Relaxed structures: Cmcm InPO4(011) on Fm-3m PbTe(100)

2 cells of InPO4(011) on 5 of PbTe(100), with [100] along [01-3]; the film is strained by −1.5% and −3.5% in the plane and +2.5% along its normal. The learned potential PET-MAD placed the film on the substrate, for up to three pairs of terminations. DFT then relaxed up to 6 Å on each side of the interface, with the rest of the substrate held and the rest of the film rigid, and the same atoms of each slab alone.

The strained slab of Cmcm InPO4(011) alone (28 In, 112 O and 28 P atoms), relaxed in r2SCAN+rVV10:
168
Lattice="4.6017 9.2034 0 -9.2034 4.6017 0 0 0 32" pbc="T T F"
O -1.129 1.712 6.771
O 1.145 6.333 6.791
O 0.55 3.601 7.002
O 2.845 8.197 7.018
O -7.867 5.851 7.057
O -5.594 10.439 7.055
P 0.151 2.203 7.453
P 2.436 6.801 7.467
O -2.155 4.362 7.623
O 0.148 8.988 7.676
O -2.34 9.132 7.743
O -4.627 4.548 7.8
In -0.264 5.296 7.869
In 2.058 9.908 7.874
In -6.26 5.589 8.224
In -3.968 10.179 8.196
P -3.333 4.039 8.522
P -1.064 8.646 8.518
O -3.536 2.487 8.773
O -1.25 7.094 8.772
O -0.115 2.171 8.976
O 2.188 6.755 8.991
O -6.528 7.303 9.485
O -4.206 11.884 9.473
O -4.09 7.263 9.62
O -1.759 11.921 9.607
O -7.515 4.848 9.762
O 0.388 4.815 9.812
O -5.178 9.438 9.768
O 2.723 9.401 9.806
O -3.183 4.649 9.902
O -1.004 9.269 9.901
P -5.305 7.962 10.21
P -2.999 12.571 10.199
In 0.956 2.034 10.741
In -2.487 6.477 10.677
In 3.275 6.629 10.743
In -0.205 11.066 10.672
P 0.319 5.082 11.291
P 2.626 9.675 11.283
O -5.589 7.927 11.68
O -3.283 12.522 11.67
O -0.792 1.331 11.802
O -0.947 5.739 11.787
O 1.515 5.932 11.798
O 1.349 10.33 11.754
O 0.451 3.694 11.995
O 2.754 8.292 11.995
O -5.048 3.486 12.194
O -2.747 8.087 12.197
O -3.917 5.728 12.272
O -1.617 10.332 12.277
O -2.581 3.631 12.386
O -7.184 5.909 12.448
O -0.278 8.24 12.38
O -4.877 10.51 12.449
P -3.864 4.281 12.845
P -1.563 8.883 12.845
In -1.003 2.849 13.396
In -4.455 7.45 13.396
In 1.298 7.45 13.396
In -2.154 12.052 13.396
P -7.349 6.015 13.947
P -5.048 10.616 13.947
O -4.078 4.374 14.335
O -1.778 8.975 14.335
O 0.592 2.081 14.442
O 2.893 6.682 14.442
O -7.313 4.58 14.546
O -5.012 9.182 14.546
O -6.142 6.79 14.569
O -3.841 11.392 14.569
O -2.381 2.084 14.893
O -1.26 4.481 14.862
O -0.08 6.686 14.893
O 1.04 9.082 14.862
O 1.205 4.574 14.999
O 3.506 9.176 14.999
O -3.328 6.888 15.101
O -1.027 11.49 15.101
P -0.052 5.251 15.488
P 2.248 9.853 15.488
In -2.944 3.818 16.039
In -6.394 8.42 16.038
In -0.643 8.42 16.039
In -4.094 13.022 16.038
P -3.537 6.985 16.59
P -1.237 11.586 16.59
O -0.267 5.344 16.978
O 2.034 9.945 16.978
O -4.799 7.653 17.085
O -2.498 12.254 17.085
O -4.631 3.158 17.211
O -3.501 5.55 17.189
O -2.33 7.76 17.211
O -1.201 10.152 17.189
O 0.251 0.849 17.505
O 1.431 3.054 17.535
O 2.551 5.451 17.505
O 3.732 7.656 17.535
O -6.487 5.545 17.642
O -4.186 10.146 17.642
O -1.817 3.256 17.744
O 0.484 7.858 17.744
P -7.745 6.221 18.131
P -5.444 10.823 18.131
In -4.883 4.789 18.681
In 0.868 4.788 18.682
In -2.583 9.39 18.681
In 3.169 9.39 18.682
P -2.026 3.353 19.233
P 0.274 7.955 19.233
O -7.959 6.314 19.621
O -5.658 10.916 19.621
O -3.304 3.996 19.731
O -1.003 8.597 19.731
O -1.978 1.924 19.863
O -0.85 4.166 19.865
O 0.323 6.525 19.863
O 1.451 8.768 19.865
O -6.29 4.012 20.131
O -5.112 6.398 20.111
O -3.989 8.613 20.131
O -2.812 11 20.111
O 2 4.214 20.346
O -2.649 6.54 20.323
O 4.3 8.816 20.346
O -0.348 11.141 20.323
P -3.939 7.191 20.752
P -1.638 11.793 20.752
In -6.779 5.745 21.293
In -4.478 10.347 21.293
In -1.108 5.767 21.425
In 1.192 10.369 21.425
P 1.786 4.332 21.825
P 4.087 8.934 21.825
O -4.202 7.307 22.225
O -1.901 11.909 22.225
O 0.52 4.949 22.371
O -8.532 5.138 22.42
O -7.322 7.508 22.435
O 2.821 9.551 22.371
O -6.231 9.74 22.42
O -5.021 12.109 22.435
O -3.574 2.713 23.006
O -2.441 4.97 23.01
O -1.273 7.314 23.006
O -0.14 9.572 23.01
O -5.821 5.245 23.051
O -3.52 9.846 23.051
O -1.124 2.893 23.346
O 1.176 7.495 23.346
P -2.471 3.571 23.755
P -0.17 8.173 23.755
In 0.578 2.068 23.879
In 2.879 6.669 23.879
In -3.187 6.806 23.993
In -0.886 11.407 23.993
P -5.888 5.278 24.582
P -3.587 9.88 24.582
O -5.862 3.863 25.134
O -7.232 5.958 25.093
O -4.729 6.089 25.134
O -3.561 8.465 25.134
O -4.931 10.559 25.093
O -2.428 10.691 25.134
O -2.728 3.699 25.195
O -0.427 8.301 25.195
